Relaxed point defects in Ag2GeSe2S (Cmc21)

Each is one defect in a periodic cell, named by the atoms that it adds and removes. Nearby atoms may have rearranged, and its site needn't be the most stable one. Unless it was free, the lattice is the bulk crystal's, which may come from another functional.

One S vacancy (Ag16Ge8S7Se16, charge -2), loosely relaxed in r2SCAN+rVV10:
47
Lattice="0 7.2202 -6.5637 0 7.2202 6.5637 12.0961 0 0" pbc="T T T"
S 6.035 8.222 -4.321
S 12.074 4.666 -4.192
Se 1.86 8.579 -4.196
Se 10.193 8.594 -4.216
Se 4.078 4.992 -4.006
Se 8.022 4.987 -3.98
Ge 6.048 6.072 -3.438
Ag 4.125 9.651 -3.365
Ag 7.927 9.653 -3.367
Ag 1.729 6.189 -3.216
Ag 10.355 6.23 -3.185
Ge 12.069 9.645 -3.096
S 6.053 6.175 -1.058
S 0.036 2.737 -1.001
Se 1.821 12.611 -0.786
Se 8.069 2.19 -0.674
Se 8.018 9.432 -0.725
Se 4.106 9.454 -0.72
Se 10.275 12.686 -0.728
Se 4.024 2.163 -0.637
Se 1.945 6.131 -0.612
Se 10.176 6.178 -0.586
Ag 10.608 0.777 -0.171
Ge 6.056 8.326 -0.157
Ag 10.755 8.824 -0.156
Ag 1.482 0.671 -0.144
Ge 6.057 1.155 -0.128
Ge 0.002 4.929 -0.064
Ag 1.441 8.769 -0.102
Ag 4.301 12.01 -0.076
Ag 4.217 4.731 -0.021
Ag 7.904 4.752 -0.015
Ge 12.079 11.226 0.011
Ag 7.818 11.982 -0.043
S 12.08 4.557 2.156
S 6.028 8.215 2.217
Se 10.19 8.661 2.536
Se 4.047 5.02 2.618
Se 8.054 5.015 2.622
Se 1.918 8.675 2.569
Ge 6.05 6.068 3.11
Ag 1.54 6.201 3.292
Ag 10.556 6.204 3.337
Ag 4.307 9.721 3.347
Ag 7.798 9.688 3.292
Ge 12.091 9.829 3.278
S 6.07 6.256 5.496

One S vacancy (Ag16Ge8S7Se16, charge -1, atomic moments summing to 0.7 μB), loosely relaxed in r2SCAN+rVV10:
47
Lattice="0 7.2202 -6.5637 0 7.2202 6.5637 12.0961 0 0" pbc="T T T"
S 6.037 8.211 -4.318
S 12.082 4.646 -4.215
Se 1.901 8.59 -4.204
Se 10.158 8.595 -4.213
Se 4.078 4.982 -3.998
Se 8.016 4.971 -3.972
Ge 6.047 6.066 -3.426
Ge 12.076 9.634 -3.251
Ag 4.176 9.674 -3.336
Ag 7.874 9.683 -3.345
Ag 1.742 6.193 -3.234
Ag 10.338 6.211 -3.22
S 6.058 6.172 -1.052
S 0.044 2.727 -1
Se 8.073 2.192 -0.661
Se 4.102 9.443 -0.714
Se 8.024 9.424 -0.724
Se 1.846 12.62 -0.749
Se 10.246 12.711 -0.677
Se 4.024 2.162 -0.632
Se 1.933 6.12 -0.63
Se 10.194 6.171 -0.617
Ag 1.502 0.69 -0.184
Ag 10.578 0.808 -0.206
Ge 6.058 8.318 -0.157
Ge 6.057 1.144 -0.12
Ge 0.003 4.909 -0.078
Ag 1.435 8.766 -0.089
Ag 10.754 8.834 -0.141
Ag 4.337 11.986 -0.055
Ag 4.218 4.734 -0.02
Ag 7.914 4.761 -0.005
Ge 12.075 11.255 -0.012
Ag 7.782 11.957 -0.024
S 12.059 4.578 2.183
S 6.029 8.21 2.214
Se 10.181 8.664 2.529
Se 4.045 5.022 2.612
Se 8.063 5.027 2.622
Se 1.926 8.668 2.562
Ge 6.05 6.066 3.109
Ag 1.557 6.205 3.328
Ag 7.771 9.677 3.31
Ge 12.095 9.811 3.26
Ag 10.536 6.236 3.403
Ag 4.324 9.713 3.357
S 6.069 6.255 5.492

One Se vacancy (Ag16Ge8S8Se15, charge -2), loosely relaxed in r2SCAN+rVV10:
47
Lattice="0 7.2202 -6.5637 0 7.2202 6.5637 12.0961 0 0" pbc="T T T"
Ag 1.758 8.198 -5.27
S 6.161 8.126 -4.351
Se 4.179 4.884 -4.105
Se 8.067 4.893 -3.942
Se 10.176 8.841 -3.845
Ge 0.353 9.575 -3.582
Ag 1.752 5.765 -3.49
Ge 6.101 6.004 -3.428
Ag 10.352 6.324 -3.358
Ag 4.628 9.793 -3.276
Ag 7.726 9.83 -3.234
S 0.349 10.037 -1.195
S 6.046 6.188 -1.054
Se 10.159 13.185 -0.961
Se 1.955 5.848 -0.879
Se 8.04 2.164 -0.831
Se 10.332 5.654 -0.756
Se 3.928 9.329 -0.794
Se 7.947 9.394 -0.677
S 0.487 2.422 -0.457
Ag 10.686 8.297 -0.478
Se 1.957 13.436 -0.53
Se 3.989 2.084 -0.39
Ge 6.086 1.097 -0.153
Ag 7.927 4.708 -0.151
Ge 5.948 8.343 -0.154
Ag 4.093 11.882 -0.237
Ge 0.016 12.134 -0.224
Ag 4.219 4.7 -0.077
Ge 0.181 4.552 -0.002
Ag 7.957 11.984 -0.027
Ag 10.447 1.158 0.102
Ag 1.51 8.145 0.181
S 11.886 11.956 1.988
Se 10.023 8.55 2.074
S 5.745 8.231 2.229
S 0.186 4.637 2.297
Se 7.917 5.048 2.472
Se 3.954 4.995 2.6
Se 1.638 8.867 2.624
Ag 10.429 6.191 2.983
Ge 5.947 6.1 3.097
Ag 7.783 9.469 3.084
Ag 1.628 6.423 3.377
Ge 11.593 9.897 3.388
Ag 3.916 9.723 3.602
S 6.041 6.183 5.479

One Ag vacancy (Ag15Ge8S8Se16, charge -1), relaxed in r2SCAN+rVV10:
47
Lattice="0 7.2202 -6.5637 0 7.2202 6.5637 12.0961 0 0" pbc="T T T"
S 6.049 8.198 -4.326
Se 1.901 8.632 -4.323
Se 4.092 4.964 -4.002
Se 8.029 4.986 -3.958
Se 10.14 8.62 -4.027
Ge 0.042 9.692 -3.496
Ge 6.046 6.071 -3.434
Ag 10.434 6.125 -3.287
Ag 1.74 6.252 -3.343
Ag 4.164 9.618 -3.331
Ag 7.775 9.708 -3.278
S 6.015 6.223 -1.061
S 0.027 9.882 -1.121
S 0.236 2.583 -1.037
Se 8.018 2.204 -0.691
Se 10.144 5.815 -0.695
Se 1.968 5.86 -0.748
Se 8.03 9.391 -0.679
Se 4.064 9.458 -0.707
Se 3.973 2.076 -0.584
Se 10.148 13.062 -0.645
Se 1.914 13.299 -0.582
Ge 0.029 4.704 -0.179
Ge 6.028 1.135 -0.144
Ag 10.508 1.175 -0.08
Ag 4.307 4.622 -0.066
Ge 6.024 8.353 -0.139
Ge 0.071 12.001 -0.148
Ag 4.205 12.004 -0.089
Ag 7.732 4.72 0.003
Ag 1.664 8.341 0.003
Ag 10.483 8.327 0.002
Ag 7.769 11.907 0
S 0.004 4.622 2.194
S 5.975 8.204 2.23
S 0.05 11.808 2.23
Se 4.069 4.969 2.57
Se 8.02 5.006 2.601
Se 1.966 8.582 2.584
Se 10.145 8.638 2.596
Ge 6.026 6.068 3.14
Ge 0.029 9.714 3.201
Ag 10.424 6.133 3.329
Ag 7.719 9.691 3.274
Ag 1.691 6.093 3.395
Ag 4.304 9.723 3.439
S 6.065 6.215 5.503

One Ge vacancy (Ag16Ge7S8Se16, charge -4), relaxed in r2SCAN+rVV10:
47
Lattice="0 7.2202 -6.5637 0 7.2202 6.5637 12.0961 0 0" pbc="T T T"
S 5.864 8.169 -4.272
S 11.867 4.718 -4.145
Se 4.103 4.792 -4.036
Se 8.004 4.913 -3.896
Se 10.832 9.051 -3.937
Ag 3.568 9.704 -3.93
Se 1.237 8.505 -3.655
Ag 8.174 9.132 -3.67
Ag 1.855 6.03 -3.489
Ag 9.877 6.71 -3.512
Ge 5.988 6.007 -3.432
Se 3.97 9.384 -1.207
S 6.048 6.264 -1.134
Se 8.119 9.373 -0.978
S 0.02 2.747 -0.945
Se 10.257 5.992 -0.864
S 0.032 10.001 -0.89
Se 2.097 5.93 -0.82
Se 10.198 13.124 -0.782
Se 4.164 2.197 -0.712
Se 7.905 2.164 -0.701
S 6.018 13.207 -0.606
Se 1.811 13.264 -0.586
Ge 6.01 8.555 -0.425
Ag 3.915 11.757 -0.183
Ge 0.118 4.939 -0.077
Ge 6.026 0.919 -0.029
Ag 7.94 4.888 -0.004
Ag 8.075 11.796 -0.013
Ag 4.331 4.77 0.146
Ag 1.681 8.381 0.087
Ge 12.055 11.948 0.062
Ag 10.554 8.396 0.168
Ag 9.969 0.95 0.423
Ag 1.928 1.367 0.426
S 6.033 8.183 1.788
S 0.216 4.686 2.092
Se 8.111 4.593 2.588
Se 4.236 5.052 2.724
Se 1.961 8.74 2.679
Se 10.153 8.562 2.757
Ag 10.379 5.898 3.074
Ag 7.639 9.493 3.215
Ag 1.817 6.146 3.306
Ge 6.339 6.128 3.335
Ag 4.548 9.493 3.26
Ge 12.069 9.804 3.32

One Ge vacancy (Ag16Ge7S8Se16, charge -3, atomic moments summing to 0.7 μB), loosely relaxed in r2SCAN+rVV10:
47
Lattice="0 7.2202 -6.5637 0 7.2202 6.5637 12.0961 0 0" pbc="T T T"
S 5.926 8.183 -4.326
S 11.909 4.706 -4.16
Se 4.121 4.862 -4.114
Se 8.003 4.937 -4
Se 10.813 9.01 -3.906
Ag 3.727 9.55 -3.766
Se 1.291 8.52 -3.656
Ag 8.139 9.22 -3.554
Ge 6.018 6.023 -3.457
Ag 9.941 6.662 -3.522
Ag 1.832 6.022 -3.435
S 6.071 6.194 -1.12
S 0.042 2.72 -0.96
Se 4.032 9.351 -1.039
S 0.041 9.995 -0.951
Se 10.234 5.975 -0.875
Se 8.107 9.351 -0.878
S 6.055 13.346 -0.946
Se 2.063 5.96 -0.799
Se 4.12 2.225 -0.696
Se 7.982 2.216 -0.668
Se 10.19 13.083 -0.748
Se 1.861 13.226 -0.603
Ge 6.046 8.425 -0.312
Ag 4.107 11.827 -0.244
Ge 6.044 1.034 -0.113
Ge 0.088 4.906 -0.101
Ag 7.921 11.83 -0.093
Ag 7.964 4.866 0.004
Ag 4.303 4.789 0.069
Ag 1.636 8.414 0.095
Ag 10.602 8.389 0.131
Ge 12.093 11.917 0.052
Ag 1.867 1.287 0.426
Ag 9.951 0.861 0.491
S 6.074 8.093 2.037
S 0.133 4.632 2.072
Se 8.091 4.723 2.632
Se 4.047 4.977 2.67
Se 10.16 8.613 2.708
Se 1.974 8.717 2.675
Ge 6.133 5.951 3.143
Ag 10.495 6.025 3.171
Ag 1.566 6.193 3.339
Ag 4.498 9.61 3.273
Ag 7.703 9.601 3.265
Ge 12.093 9.804 3.31

One Ge vacancy (Ag16Ge7S8Se16, charge -5, atomic moments summing to 0.7 μB), loosely relaxed in r2SCAN+rVV10:
47
Lattice="0 7.2202 -6.5637 0 7.2202 6.5637 12.0961 0 0" pbc="T T T"
S 5.92 8.196 -4.273
S 11.935 4.707 -4.179
Se 4.078 4.819 -3.946
Se 7.977 4.852 -3.877
Se 10.68 8.973 -3.896
Ag 3.813 9.674 -3.845
Se 1.48 8.605 -3.74
Ag 8.112 9.239 -3.681
Ag 9.855 6.625 -3.537
Ge 5.997 6.016 -3.436
Ag 1.801 6.118 -3.417
S 6.059 6.306 -1.141
Se 3.99 9.427 -1.114
S 0.032 2.703 -0.978
Se 8.14 9.423 -0.996
S 0.039 9.973 -0.954
Se 10.232 5.938 -0.876
Se 2.056 5.922 -0.767
Se 10.208 13.082 -0.79
Se 4.178 2.198 -0.734
Se 7.939 2.18 -0.691
Se 1.841 13.226 -0.647
S 6.019 13.204 -0.53
Ge 6.045 8.604 -0.413
Ge 0.078 4.881 -0.067
Ag 3.969 11.786 -0.07
Ge 6.044 0.941 -0.038
Ag 7.896 4.892 0.002
Ag 8.044 11.804 0.017
Ge 12.095 11.914 0.03
Ag 4.368 4.788 0.076
Ag 1.663 8.403 0.079
Ag 10.56 8.371 0.107
Ag 1.873 1.316 0.322
Ag 9.934 0.846 0.461
S 6.076 8.201 1.792
S 0.104 4.633 2.102
Se 7.994 4.725 2.61
Se 4.213 5.038 2.674
Se 10.166 8.583 2.703
Se 1.975 8.676 2.68
Ag 10.319 5.936 3.081
Ag 1.781 6.062 3.246
Ag 4.552 9.509 3.244
Ag 7.651 9.472 3.261
Ge 0.002 9.792 3.287
Ge 6.23 6.244 3.38

One interstitial S atom (Ag16Ge8S9Se16, charge -2), loosely relaxed in r2SCAN+rVV10:
49
Lattice="0 7.2202 -6.5637 0 7.2202 6.5637 12.0961 0 0" pbc="T T T"
Ag 10.064 7.713 -5.564
S 5.994 8.219 -4.352
Se 1.758 8.753 -4.241
Se 7.908 4.893 -3.989
Se 4.031 5.039 -3.928
Ge 11.948 10.032 -3.654
Ge 6.014 6.105 -3.404
Ag 4.095 9.634 -3.373
Ag 7.853 9.673 -3.395
Ag 10.33 5.793 -3.326
Ag 1.632 6.376 -3.278
Se 10.179 8.452 -3.045
S 11.824 2.611 -1.493
S 0.397 10.09 -1.151
S 6.084 6.233 -1.04
Se 1.802 5.544 -0.824
Se 3.942 9.317 -0.762
Se 8.022 2.039 -0.673
Se 4.046 2.307 -0.683
Se 10.089 5.936 -0.696
Se 7.878 9.526 -0.701
Se 10.174 13.079 -0.733
Ag 10.594 8.556 -0.357
Se 2.071 13.28 -0.387
Ag 1.463 1.395 -0.316
Ge 5.966 1.12 -0.178
Ag 1.472 7.996 -0.209
Ge 5.968 8.378 -0.154
Ag 7.868 4.611 -0.083
Ge 0.105 12.053 -0.143
Ag 4.221 4.868 -0.007
Ag 4.31 11.763 0.035
Ag 7.738 12.044 -0.04
Ge 11.859 4.615 0.052
S 10.638 2.992 1.08
S 0.089 11.832 2.149
S 6.047 8.179 2.225
Se 10.182 8.667 2.185
Se 2.06 8.657 2.297
S 0.358 5.037 2.484
Se 4.09 4.992 2.607
Se 8.072 4.998 2.579
Ge 0.067 9.665 2.921
Ge 6.077 6.042 3.124
Ag 10.422 6.299 3.243
Ag 7.951 9.552 3.299
Ag 4.356 9.724 3.293
Ag 2.03 6.472 3.665
S 5.924 6.207 5.494

One interstitial S atom (Ag16Ge8S9Se16, charge -1, atomic moments summing to 0.8 μB), loosely relaxed in r2SCAN+rVV10:
49
Lattice="0 7.2202 -6.5637 0 7.2202 6.5637 12.0961 0 0" pbc="T T T"
Ag 10.169 7.763 -5.635
S 6.007 8.214 -4.372
Se 1.783 8.768 -4.171
Se 7.917 4.884 -3.997
Se 4.037 5.031 -3.972
Ge 11.975 10.041 -3.604
Ag 10.298 5.876 -3.378
Ge 6.013 6.094 -3.431
Ag 4.181 9.671 -3.361
Ag 1.715 6.326 -3.339
Ag 7.705 9.735 -3.304
Se 10.139 8.425 -3.04
S 11.863 2.579 -1.4
S 6.079 6.222 -1.068
S 0.204 10.053 -1.117
Se 1.782 5.655 -0.806
Se 3.977 9.343 -0.76
Se 8.029 2.056 -0.71
Se 4.041 2.311 -0.686
Se 10.035 5.824 -0.711
Se 7.897 9.497 -0.662
Se 10.136 13.085 -0.736
Se 2.055 13.207 -0.462
Ag 10.502 8.383 -0.394
Ge 5.978 1.146 -0.191
Ag 1.529 1.322 -0.25
Ag 1.52 8.126 -0.172
Ge 5.971 8.343 -0.143
Ge 0.064 12.061 -0.125
Ag 7.727 4.572 -0.04
Ge 11.903 4.563 0.024
Ag 4.211 4.88 -0.039
Ag 4.365 11.788 0.005
Ag 7.678 12.018 -0.04
S 10.522 3.004 1.203
S 6.06 8.198 2.216
Se 10.231 8.649 2.196
S 0.08 11.856 2.176
Se 2.103 8.715 2.33
S 0.401 5.034 2.428
Se 4.11 4.999 2.573
Se 8.085 5.012 2.569
Ge 0.099 9.694 2.967
Ge 6.088 6.063 3.113
Ag 10.465 6.275 3.233
Ag 7.943 9.544 3.27
Ag 4.41 9.756 3.306
Ag 2.051 6.469 3.59
S 5.933 6.231 5.47

One interstitial Se atom (Ag16Ge8S8Se17, charge -2), loosely relaxed in r2SCAN+rVV10:
49
Lattice="0 7.2202 -6.5637 0 7.2202 6.5637 12.0961 0 0" pbc="T T T"
Ag 10.223 7.559 -5.488
S 6.033 8.229 -4.376
Se 1.808 8.728 -4.16
Se 7.922 4.903 -4.043
Se 4.054 5.024 -3.968
Ge 11.988 9.985 -3.566
Ag 7.937 9.637 -3.452
Ge 6.027 6.107 -3.442
Ag 1.692 6.277 -3.356
Ag 4.178 9.668 -3.406
Ag 10.33 5.704 -3.281
Se 10.217 8.312 -2.99
S 11.915 2.629 -1.442
S 6.091 6.239 -1.085
S 0.238 10.039 -1.108
Se 1.817 5.686 -0.809
Se 3.975 9.363 -0.796
Se 10.16 13.067 -0.759
Se 8.01 2.079 -0.729
Se 4.022 2.311 -0.675
Se 10.101 5.913 -0.67
Se 7.897 9.504 -0.748
Se 2.07 13.226 -0.402
Ag 10.502 8.471 -0.269
Ge 5.972 1.159 -0.201
Ag 1.489 1.334 -0.238
Ag 1.54 8.138 -0.154
Ge 5.978 8.38 -0.183
Ag 7.821 4.636 -0.104
Ag 4.222 4.889 -0.059
Ge 0.085 12.042 -0.136
Ag 7.694 12.005 -0.095
Ag 4.373 11.791 0.008
Ge 11.944 4.628 0.086
Se 10.512 2.959 1.155
S 6.071 8.196 2.18
S 0.096 11.788 2.152
Se 10.201 8.639 2.28
Se 2.15 8.675 2.337
S 0.469 5.004 2.51
Se 4.146 5.001 2.56
Se 8.109 4.99 2.556
Ge 0.122 9.626 2.96
Ge 6.127 6.06 3.102
Ag 10.506 6.239 3.197
Ag 7.882 9.596 3.269
Ag 4.452 9.752 3.325
Ag 2.119 6.462 3.65
S 5.932 6.243 5.464

One interstitial Se atom (Ag16Ge8S8Se17, charge -1, atomic moments summing to 0.7 μB), relaxed in r2SCAN+rVV10:
49
Lattice="0 7.2202 -6.5637 0 7.2202 6.5637 12.0961 0 0" pbc="T T T"
Ag 10.262 7.609 -5.517
S 6.071 8.231 -4.386
Se 1.831 8.738 -4.178
Se 7.922 4.888 -4.061
Se 4.072 5.046 -3.979
Ge 12.047 10.005 -3.537
Ge 6.047 6.116 -3.449
Ag 1.725 6.306 -3.352
Ag 4.213 9.662 -3.405
Ag 10.308 5.703 -3.279
Ag 7.866 9.684 -3.339
Se 10.227 8.277 -2.99
S 11.863 2.612 -1.388
S 6.114 6.243 -1.087
S 0.218 10.04 -1.106
Se 8.011 2.065 -0.782
Se 1.829 5.673 -0.834
Se 3.998 9.344 -0.806
Se 10.171 13.086 -0.771
Se 4.027 2.313 -0.672
Se 7.93 9.522 -0.678
Se 10.062 5.811 -0.646
Se 2.067 13.22 -0.455
Ag 10.507 8.379 -0.319
Ge 5.976 1.157 -0.206
Ag 1.499 1.327 -0.239
Ag 1.561 8.134 -0.153
Ge 5.998 8.369 -0.173
Ag 4.25 4.885 -0.066
Ag 7.699 12.05 -0.11
Ge 0.081 12.059 -0.135
Ag 7.712 4.565 -0.027
Ge 11.98 4.592 0.041
Ag 4.367 11.776 0.004
Se 10.403 2.973 1.28
S 6.032 8.19 2.187
Se 10.236 8.645 2.245
S 0.105 11.826 2.169
Se 2.138 8.718 2.345
S 0.478 4.998 2.437
Se 4.131 4.993 2.549
Se 8.092 5.019 2.584
Ge 0.122 9.667 2.978
Ge 6.091 6.065 3.109
Ag 10.523 6.235 3.191
Ag 7.901 9.567 3.206
Ag 4.447 9.78 3.334
Ag 2.11 6.479 3.603
S 5.906 6.247 5.462

One interstitial Ag atom (Ag17Ge8S8Se16, charge +1), relaxed in r2SCAN+rVV10:
49
Lattice="0 7.2202 -6.5637 0 7.2202 6.5637 12.0961 0 0" pbc="T T T"
S 6.031 8.168 -4.389
Se 4.063 4.985 -3.972
Se 10.116 8.564 -3.968
Se 8.041 4.975 -3.924
Se 1.994 8.56 -3.934
Ge 6.048 6.066 -3.453
Ge 0.004 9.598 -3.379
Ag 7.726 9.701 -3.393
Ag 4.373 9.726 -3.346
Ag 1.701 6.082 -3.23
Ag 10.387 6.115 -3.167
S 0.029 2.553 -1.053
S 6.082 6.251 -1.102
S 0.023 9.81 -1.029
Se 4.167 9.546 -0.755
Se 7.928 9.546 -0.789
Se 4.072 2.224 -0.671
Se 8.039 2.215 -0.709
Se 1.99 13.012 -0.691
Se 10.118 13.019 -0.658
Se 1.978 5.796 -0.643
Se 10.147 5.812 -0.591
Ge 6.058 1.134 -0.167
Ge 6.053 8.347 -0.162
Ge 0.018 4.64 -0.115
Ag 1.96 8.414 -0.108
Ag 10.154 8.463 -0.144
Ge 0.009 11.953 -0.137
Ag 1.725 1.052 0.047
Ag 10.396 1.08 0.006
Ag 4.427 4.728 -0.04
Ag 7.7 4.697 -0.003
Ag 4.408 12.021 0.02
Ag 7.717 11.993 0.075
Ag 12.076 7.177 1.332
S 12.072 4.493 2.242
S 6.009 8.173 2.177
S 12.071 11.847 2.242
Se 4.072 4.989 2.547
Se 8.022 4.986 2.575
Se 1.995 8.641 2.623
Se 10.087 8.665 2.606
Ge 6.044 6.06 3.111
Ge 12.092 9.748 3.166
Ag 1.707 6.065 3.297
Ag 10.361 6.106 3.335
Ag 7.578 9.728 3.307
Ag 4.472 9.757 3.348
S 6.081 6.252 5.46

One interstitial Ge atom (Ag16Ge9S8Se16, charge +2), loosely relaxed in r2SCAN+rVV10:
49
Lattice="0 7.2202 -6.5637 0 7.2202 6.5637 12.0961 0 0" pbc="T T T"
S 6.026 8.171 -4.4
Se 4.077 4.949 -3.997
Se 8.026 4.975 -3.976
Se 10.1 8.554 -3.967
Se 2.005 8.549 -3.92
Ge 6.044 6.07 -3.467
Ge -0.001 9.556 -3.384
Ag 7.723 9.684 -3.376
Ag 1.75 6.057 -3.255
Ag 4.376 9.726 -3.342
Ag 10.341 6.095 -3.202
S 6.077 6.259 -1.118
S 0.039 2.611 -1.03
S 0.01 9.815 -1.02
Se 4.149 9.539 -0.753
Se 7.958 9.53 -0.774
Se 4.056 2.212 -0.685
Se 8.044 2.216 -0.714
Se 2.013 5.809 -0.663
Se 1.994 13.022 -0.674
Se 10.081 5.796 -0.631
Se 10.108 13.039 -0.642
Ge 6.055 1.133 -0.176
Ge 6.054 8.351 -0.17
Ge 0.003 11.964 -0.161
Ge 0.008 4.726 -0.115
Ag 1.944 8.381 -0.097
Ag 10.171 8.385 -0.127
Ag 10.419 1.103 0.01
Ag 4.452 4.705 -0.049
Ag 7.643 4.682 0.015
Ag 4.421 12.017 0.001
Ag 7.696 11.988 0.027
Ag 1.706 1.062 0.068
Ge 12.091 7.257 1.409
S 6.033 8.172 2.164
S 12.066 11.879 2.236
S 12.081 4.475 2.266
Se 4.075 4.989 2.53
Se 8.024 4.976 2.578
Se 1.962 8.642 2.624
Se 10.137 8.642 2.612
Ge 6.047 6.065 3.105
Ge 0 9.843 3.227
Ag 1.724 6.042 3.326
Ag 7.56 9.758 3.324
Ag 10.373 6.059 3.36
Ag 4.512 9.744 3.354
S 6.073 6.259 5.444

One interstitial Ge atom (Ag16Ge9S8Se16, charge +1, atomic moments summing to 0.7 μB), loosely relaxed in r2SCAN+rVV10:
49
Lattice="0 7.2202 -6.5637 0 7.2202 6.5637 12.0961 0 0" pbc="T T T"
S 6.022 8.17 -4.391
Se 4.091 4.928 -4.005
Se 8.015 4.958 -4.001
Se 10.125 8.553 -3.99
Se 1.977 8.545 -3.933
Ge 6.046 6.061 -3.477
Ag 4.314 9.712 -3.378
Ag 7.778 9.671 -3.424
Ag 1.753 6.06 -3.323
Ag 10.338 6.104 -3.283
Ge 12.091 9.595 -3.278
S 6.059 6.261 -1.123
S 0.05 2.717 -1.014
S 12.083 9.744 -0.866
Se 2.075 5.802 -0.764
Se 7.945 9.543 -0.802
Se 4.161 9.563 -0.768
Se 4.053 2.193 -0.678
Se 8.046 2.218 -0.692
Se 10.014 5.779 -0.742
Se 1.964 13.033 -0.664
Se 10.139 13.06 -0.626
Ge 6.057 1.131 -0.171
Ge 6.053 8.36 -0.185
Ge 0.007 4.865 -0.085
Ag 2.008 8.328 -0.098
Ag 10.076 8.311 -0.078
Ge 0.001 11.918 -0.115
Ag 10.482 1.149 -0.006
Ag 4.461 4.68 -0.022
Ag 7.611 4.685 0.042
Ag 4.385 12.043 -0.018
Ag 7.733 12.003 -0.011
Ag 1.644 1.094 0.06
Ge 12.094 7.271 1.298
S 6.049 8.166 2.154
S 0.003 4.455 2.279
S 12.07 11.852 2.255
Se 4.062 5.002 2.55
Se 8.047 4.986 2.596
Se 1.974 8.638 2.673
Se 10.134 8.622 2.693
Ge 6.052 6.053 3.096
Ag 1.666 6.062 3.332
Ge 0.005 9.815 3.258
Ag 7.562 9.752 3.344
Ag 10.454 6.045 3.371
Ag 4.515 9.724 3.358
S 6.073 6.259 5.443

S in place of one Ag atom (Ag15Ge8S9Se16, charge +1), relaxed in r2SCAN+rVV10:
48
Lattice="0 7.2202 -6.5637 0 7.2202 6.5637 12.0961 0 0" pbc="T T T"
S 6.112 8.168 -4.374
Se 1.942 8.419 -4.239
Se 4.119 4.979 -4.055
Se 8.023 4.923 -3.955
Se 10.059 8.68 -3.904
Ge 12.057 9.733 -3.516
Ge 6.078 6.077 -3.438
Ag 1.721 5.947 -3.281
Ag 4.391 9.675 -3.334
Ag 7.595 9.796 -3.206
Ag 10.275 6.164 -3.133
S 11.469 2.896 -1.163
S 0.494 9.904 -1.203
S 6.082 6.214 -1.086
Se 10.099 12.885 -0.923
Se 4.024 9.34 -0.762
Se 8.183 2.143 -0.707
Se 1.995 5.816 -0.737
Se 8.028 9.471 -0.67
Se 4.146 2.215 -0.589
Se 10.122 6.144 -0.53
Se 1.955 13.216 -0.475
Ge 6.148 1.192 -0.188
Ag 7.878 4.66 -0.172
Ge 12.033 4.875 -0.211
Ge 6.063 8.332 -0.18
Ag 10.69 8.678 -0.145
Ge 12.016 11.894 -0.136
Ag 4.41 4.719 0.023
Ag 4.66 11.734 0.001
Ag 7.718 11.994 0.017
S 1.204 0.736 0.182
Ag 10.519 0.747 0.193
Ag 1.743 8.158 0.372
S 0.115 4.62 2.185
S 5.964 8.195 2.178
S 11.94 11.879 2.201
Se 10.123 8.629 2.414
Se 7.938 4.983 2.47
Se 3.996 4.987 2.624
Se 1.965 8.821 2.845
Ge 6.001 6.081 3.103
Ag 10.336 6.124 3.052
Ge 11.971 9.782 3.2
Ag 7.758 9.609 3.29
Ag 1.725 6.274 3.361
Ag 4.537 9.816 3.466
S 6.045 6.279 5.447

Se in place of one Ag atom (Ag15Ge8S8Se17, charge +1), loosely relaxed in r2SCAN+rVV10:
48
Lattice="0 7.2202 -6.5637 0 7.2202 6.5637 12.0961 0 0" pbc="T T T"
S 6.118 8.178 -4.375
Se 1.951 8.48 -4.257
Se 8.022 4.919 -3.956
Se 4.119 5.01 -4.036
Se 10.036 8.715 -3.87
Ge 12.059 9.742 -3.518
Ge 6.09 6.089 -3.434
Ag 1.723 6.021 -3.282
Ag 4.396 9.694 -3.326
Ag 10.277 6.178 -3.181
Ag 7.559 9.824 -3.19
S 0.489 9.829 -1.199
S 11.491 2.892 -1.135
S 6.147 6.231 -1.088
Se 10.097 12.782 -0.938
Se 4.022 9.317 -0.76
Se 8.243 2.098 -0.704
Se 1.998 5.809 -0.745
Se 8.013 9.522 -0.659
Se 4.216 2.291 -0.588
Se 10.106 6.128 -0.568
Se 2.001 13.044 -0.549
Ge 6.181 1.204 -0.186
Ge 12.024 4.893 -0.21
Ge 6.072 8.341 -0.176
Ag 10.617 8.669 -0.161
Ag 7.892 4.606 -0.148
Ge 12.032 11.822 -0.148
Se 1.168 0.749 0.02
Ag 4.456 4.794 0.029
Ag 4.607 11.726 0.012
Ag 7.658 12.038 0.028
Ag 10.424 0.581 0.303
Ag 1.783 8.122 0.423
S 0.09 4.638 2.182
S 5.967 8.206 2.18
S 11.969 11.88 2.198
Se 10.123 8.655 2.411
Se 7.943 5.002 2.478
Se 4.006 4.997 2.611
Se 1.967 8.819 2.881
Ge 6.002 6.095 3.104
Ag 10.336 6.165 3.071
Ge 11.97 9.801 3.205
Ag 1.723 6.262 3.348
Ag 7.751 9.616 3.315
Ag 4.536 9.832 3.447
S 5.995 6.294 5.452
